Relaxed structures: P63/mmc Sc2O2S(0001) on F-43m CdTe(110)

11 cells of Sc2O2S(0001) on 4 of CdTe(110), with [5-4-10] along [1-10]; the film is strained by +4.1% and −2.4% in the plane and −0.5% along its normal. The learned potential PET-MAD placed the film on the substrate, for up to three pairs of terminations. DFT then relaxed up to 6 Å on each side of the interface, with the rest of the substrate held and the rest of the film rigid, and the same atoms of each slab alone.

The interface (40 Cd, 66 O, 33 S, 66 Sc and 40 Te atoms), relaxed in r2SCAN+rVV10:
245
Lattice="9.2304 0 0 0 13.0538 0 0 0 56" pbc="T T F"
Te 4.613 5.041 7.57
Te 9.228 5.041 7.57
Te 4.613 11.568 7.57
Te 9.228 11.568 7.57
Cd 2.304 3.733 8.376
Cd 6.919 3.733 8.376
Cd 2.304 10.26 8.376
Cd 6.919 10.26 8.376
Cd 4.614 6.459 9.99
Cd 9.229 6.459 9.99
Cd 4.614 12.986 9.99
Cd 9.229 12.986 9.99
Te 2.305 1.579 10.118
Te 6.92 1.579 10.118
Te 2.305 8.106 10.118
Te 6.92 8.106 10.118
Cd 2.308 3.264 12.38
Cd 6.923 3.264 12.38
Te 0 4.895 12.38
Te 4.615 4.895 12.38
Cd 2.308 9.79 12.38
Cd 6.923 9.79 12.38
Te 0 11.422 12.38
Te 4.615 11.422 12.38
Cd 0 0 14.688
Cd 4.615 0 14.688
Te 2.308 1.632 14.688
Te 6.923 1.632 14.688
Cd 0 6.527 14.688
Cd 4.615 6.527 14.688
Te 2.308 8.159 14.688
Te 6.923 8.159 14.688
Cd 2.308 3.264 16.996
Cd 6.923 3.264 16.996
Te 0 4.895 16.996
Te 4.615 4.895 16.996
Cd 2.308 9.79 16.996
Cd 6.923 9.79 16.996
Te 0 11.422 16.996
Te 4.615 11.422 16.996
Cd 0 0 19.303
Cd 4.615 0 19.303
Te 2.308 1.632 19.303
Te 6.923 1.632 19.303
Cd 0 6.527 19.303
Cd 4.615 6.527 19.303
Te 2.308 8.159 19.303
Te 6.923 8.159 19.303
Cd 2.308 3.264 21.611
Cd 6.923 3.264 21.611
Te 0 4.895 21.611
Te 4.615 4.895 21.611
Cd 2.308 9.79 21.611
Cd 6.923 9.79 21.611
Te 0 11.422 21.611
Te 4.615 11.422 21.611
Cd 0 0 23.919
Cd 4.615 0 23.919
Te 2.308 1.632 23.919
Te 6.923 1.632 23.919
Cd 0 6.527 23.919
Cd 4.615 6.527 23.919
Te 2.308 8.159 23.919
Te 6.923 8.159 23.919
Te 9.222 11.316 26.109
Te 9.219 4.825 26.187
Te 4.626 4.86 26.211
Cd 2.386 9.828 26.183
Cd 6.806 9.817 26.205
Cd 2.34 3.219 26.279
Cd 6.903 3.168 26.292
Te 4.603 11.544 26.328
Cd 0.158 0.33 27.903
Cd 9.11 6.983 27.913
Cd 4.492 7.004 27.96
Te 7.099 1.652 28.611
Te 2.176 8.395 28.552
Te 6.806 8.355 28.584
Cd 4.693 0.172 28.658
Te 2.387 1.752 28.669
O 4.417 12.926 30.931
O 8.94 5.193 31.305
O 5.612 6.301 31.342
O 4.844 9.776 31.34
O 1.48 11.053 31.322
O 7.428 12.163 31.322
O 0.457 1.636 31.394
O 6.389 2.827 31.427
O 3.03 4.079 31.355
O 2.302 7.469 31.449
O 8.229 8.674 31.404
Sc 6.045 0.655 31.816
Sc 3.518 11.326 31.825
Sc 2.317 2.238 31.9
Sc 8.322 3.208 31.88
Sc 5.042 4.346 31.939
Sc 1.678 5.593 31.945
Sc 7.596 6.713 31.903
Sc 4.276 7.853 31.941
Sc 0.934 9.101 31.896
Sc 6.823 10.217 31.867
Sc 0.116 12.61 31.918
S 2.061 0.033 33.579
S 4.443 2.326 33.587
S 7.864 1.175 33.688
S 1.097 3.603 33.675
S 7.017 4.758 33.692
S 3.679 5.92 33.725
S 0.316 7.115 33.71
S 6.214 8.29 33.689
S 2.86 9.48 33.695
S 8.743 10.673 33.683
S 5.386 11.842 33.652
Sc 5.936 0.764 35.449
Sc 2.586 1.949 35.455
Sc 8.433 3.139 35.468
Sc 5.082 4.333 35.462
Sc 1.735 5.531 35.477
Sc 7.614 6.706 35.472
Sc 4.26 7.891 35.472
Sc 0.905 9.084 35.465
Sc 6.784 10.266 35.463
Sc 3.429 11.45 35.452
Sc 0.067 12.645 35.452
O 3.944 0.382 35.962
O 0.595 1.571 35.96
O 6.441 2.753 35.961
O 3.098 3.932 35.967
O 8.975 5.122 35.979
O 5.623 6.314 35.982
O 2.267 7.51 35.983
O 8.144 8.697 35.977
O 4.792 9.884 35.972
O 1.439 11.084 35.962
O 7.309 12.252 35.97
O 5.982 0.759 37.586
O 2.626 1.946 37.586
O 8.5 3.133 37.586
O 5.143 4.319 37.586
O 1.787 5.506 37.586
O 7.661 6.693 37.586
O 4.304 7.88 37.586
O 0.948 9.066 37.586
O 6.822 10.253 37.586
O 3.465 11.44 37.586
O 0.108 12.626 37.586
Sc 3.993 0.37 38.101
Sc 0.637 1.556 38.101
Sc 6.511 2.743 38.101
Sc 3.154 3.93 38.101
Sc 9.028 5.116 38.101
Sc 5.671 6.303 38.101
Sc 2.315 7.49 38.101
Sc 8.189 8.677 38.101
Sc 4.832 9.863 38.101
Sc 1.476 11.05 38.101
Sc 7.35 12.237 38.101
S 7.923 1.154 39.893
S 4.567 2.341 39.893
S 1.21 3.527 39.893
S 7.084 4.714 39.893
S 3.728 5.901 39.893
S 0.371 7.087 39.893
S 6.245 8.274 39.893
S 2.888 9.461 39.893
S 8.762 10.648 39.893
S 5.406 11.834 39.893
S 2.049 13.021 39.893
Sc 3.991 0.37 41.684
Sc 0.635 1.557 41.684
Sc 6.509 2.744 41.684
Sc 3.152 3.93 41.684
Sc 9.026 5.117 41.684
Sc 5.67 6.304 41.684
Sc 2.313 7.491 41.684
Sc 8.187 8.677 41.684
Sc 4.83 9.864 41.684
Sc 1.474 11.051 41.684
Sc 7.348 12.237 41.684
O 5.982 0.758 42.199
O 2.625 1.945 42.199
O 8.499 3.132 42.199
O 5.143 4.319 42.199
O 1.786 5.505 42.199
O 7.66 6.692 42.199
O 4.303 7.879 42.199
O 0.947 9.066 42.199
O 6.821 10.252 42.199
O 3.464 11.439 42.199
O 0.108 12.626 42.199
O 3.944 0.381 43.815
O 0.588 1.568 43.815
O 6.461 2.755 43.815
O 3.105 3.942 43.815
O 8.979 5.128 43.815
O 5.622 6.315 43.815
O 2.266 7.502 43.815
O 8.14 8.688 43.815
O 4.783 9.875 43.815
O 1.427 11.062 43.815
O 7.301 12.249 43.815
Sc 5.936 0.77 44.323
Sc 2.579 1.957 44.323
Sc 8.453 3.144 44.323
Sc 5.096 4.33 44.323
Sc 1.74 5.517 44.323
Sc 7.614 6.704 44.323
Sc 4.257 7.89 44.323
Sc 0.901 9.077 44.323
Sc 6.775 10.264 44.323
Sc 3.418 11.45 44.323
Sc 0.062 12.637 44.323
S 7.88 1.172 46.109
S 4.523 2.359 46.109
S 1.167 3.546 46.109
S 7.041 4.732 46.109
S 3.684 5.919 46.109
S 0.328 7.106 46.109
S 6.202 8.292 46.109
S 2.845 9.479 46.109
S 8.719 10.666 46.109
S 5.362 11.853 46.109
S 2.006 13.039 46.109
Sc 5.932 0.772 47.889
Sc 2.575 1.959 47.889
Sc 8.449 3.145 47.889
Sc 5.093 4.332 47.889
Sc 1.736 5.519 47.889
Sc 7.61 6.705 47.889
Sc 4.254 7.892 47.889
Sc 0.897 9.079 47.889
Sc 6.771 10.266 47.889
Sc 3.414 11.452 47.889
Sc 0.058 12.639 47.889
O 3.966 0.375 48.453
O 0.61 1.561 48.453
O 6.484 2.748 48.453
O 3.127 3.935 48.453
O 9.001 5.121 48.453
O 5.644 6.308 48.453
O 2.288 7.495 48.453
O 8.162 8.682 48.453
O 4.805 9.868 48.453
O 1.449 11.055 48.453
O 7.323 12.242 48.453

The strained slab of P63/mmc Sc2O2S(0001) alone (66 O, 33 S and 66 Sc atoms), relaxed in r2SCAN+rVV10:
165
Lattice="9.2304 0 0 0 13.0538 0 0 0 30.24" pbc="T T F"
O 3.963 0.38 6.561
O 0.607 1.567 6.56
O 6.481 2.755 6.56
O 3.122 3.942 6.563
O 8.996 5.126 6.56
O 5.642 6.312 6.561
O 2.285 7.499 6.561
O 8.157 8.689 6.561
O 4.8 9.875 6.558
O 1.443 11.062 6.56
O 7.319 12.248 6.559
Sc 5.924 0.785 7.125
Sc 2.568 1.971 7.126
Sc 8.44 3.161 7.125
Sc 5.085 4.347 7.125
Sc 1.728 5.532 7.124
Sc 7.602 6.718 7.125
Sc 4.244 7.906 7.124
Sc 0.887 9.094 7.125
Sc 6.762 10.28 7.123
Sc 3.407 11.464 7.126
Sc 0.051 12.653 7.124
S 7.876 1.177 8.905
S 4.52 2.362 8.905
S 1.163 3.551 8.904
S 7.038 4.738 8.905
S 3.681 5.924 8.904
S 0.324 7.11 8.905
S 6.198 8.296 8.903
S 2.841 9.483 8.903
S 8.715 10.67 8.904
S 5.359 11.856 8.904
S 2.002 13.042 8.905
Sc 5.935 0.771 10.69
Sc 2.578 1.958 10.689
Sc 8.453 3.145 10.689
Sc 5.095 4.331 10.69
Sc 1.74 5.518 10.689
Sc 7.614 6.705 10.69
Sc 4.257 7.891 10.689
Sc 0.9 9.078 10.69
Sc 6.774 10.265 10.69
Sc 3.418 11.451 10.689
Sc 0.061 12.639 10.689
O 3.943 0.383 11.198
O 0.587 1.569 11.199
O 6.461 2.756 11.199
O 3.104 3.942 11.198
O 8.978 5.129 11.199
O 5.622 6.316 11.199
O 2.266 7.504 11.199
O 8.14 8.69 11.199
O 4.783 9.876 11.198
O 1.427 11.063 11.199
O 7.299 12.25 11.198
O 5.98 0.759 12.815
O 2.624 1.946 12.815
O 8.498 3.133 12.815
O 5.141 4.319 12.815
O 1.784 5.506 12.815
O 7.658 6.693 12.815
O 4.302 7.879 12.815
O 0.945 9.066 12.815
O 6.819 10.253 12.815
O 3.463 11.44 12.815
O 0.106 12.626 12.815
Sc 3.991 0.369 13.33
Sc 0.634 1.556 13.33
Sc 6.508 2.743 13.33
Sc 3.152 3.93 13.33
Sc 9.026 5.116 13.33
Sc 5.669 6.303 13.33
Sc 2.313 7.49 13.33
Sc 8.187 8.677 13.33
Sc 4.83 9.863 13.33
Sc 1.473 11.05 13.33
Sc 7.347 12.237 13.33
S 7.921 1.154 15.122
S 4.564 2.341 15.122
S 1.208 3.527 15.122
S 7.082 4.714 15.122
S 3.725 5.901 15.122
S 0.369 7.087 15.122
S 6.243 8.274 15.122
S 2.886 9.461 15.122
S 8.76 10.647 15.122
S 5.404 11.834 15.122
S 2.047 13.021 15.122
Sc 3.989 0.37 16.914
Sc 0.633 1.557 16.914
Sc 6.507 2.744 16.914
Sc 3.15 3.93 16.914
Sc 9.024 5.117 16.914
Sc 5.667 6.304 16.914
Sc 2.311 7.49 16.914
Sc 8.185 8.677 16.914
Sc 4.828 9.864 16.914
Sc 1.472 11.051 16.914
Sc 7.346 12.237 16.914
O 5.979 0.758 17.429
O 2.623 1.945 17.429
O 8.497 3.132 17.429
O 5.14 4.319 17.429
O 1.784 5.505 17.429
O 7.658 6.692 17.429
O 4.301 7.879 17.429
O 0.945 9.065 17.429
O 6.819 10.252 17.429
O 3.462 11.439 17.429
O 0.105 12.626 17.429
O 3.942 0.381 19.045
O 0.585 1.568 19.045
O 6.459 2.755 19.045
O 3.103 3.941 19.045
O 8.976 5.128 19.045
O 5.62 6.315 19.045
O 2.264 7.502 19.045
O 8.137 8.688 19.045
O 4.781 9.875 19.045
O 1.424 11.062 19.045
O 7.298 12.248 19.045
Sc 5.933 0.77 19.553
Sc 2.577 1.957 19.553
Sc 8.451 3.143 19.553
Sc 5.094 4.33 19.553
Sc 1.738 5.517 19.553
Sc 7.612 6.704 19.553
Sc 4.255 7.89 19.553
Sc 0.899 9.077 19.553
Sc 6.772 10.264 19.553
Sc 3.416 11.45 19.553
Sc 0.059 12.637 19.553
S 7.877 1.172 21.339
S 4.521 2.359 21.339
S 1.164 3.545 21.339
S 7.038 4.732 21.339
S 3.682 5.919 21.339
S 0.325 7.106 21.339
S 6.199 8.292 21.339
S 2.843 9.479 21.339
S 8.717 10.666 21.339
S 5.36 11.852 21.339
S 2.003 13.039 21.339
Sc 5.93 0.772 23.119
Sc 2.573 1.959 23.119
Sc 8.447 3.145 23.119
Sc 5.09 4.332 23.119
Sc 1.734 5.519 23.119
Sc 7.608 6.705 23.119
Sc 4.251 7.892 23.119
Sc 0.895 9.079 23.119
Sc 6.769 10.265 23.119
Sc 3.412 11.452 23.119
Sc 0.056 12.639 23.119
O 3.964 0.375 23.682
O 0.607 1.561 23.682
O 6.481 2.748 23.682
O 3.125 3.935 23.682
O 8.999 5.121 23.682
O 5.642 6.308 23.682
O 2.286 7.495 23.682
O 8.159 8.682 23.682
O 4.803 9.868 23.682
O 1.446 11.055 23.682
O 7.32 12.242 23.682
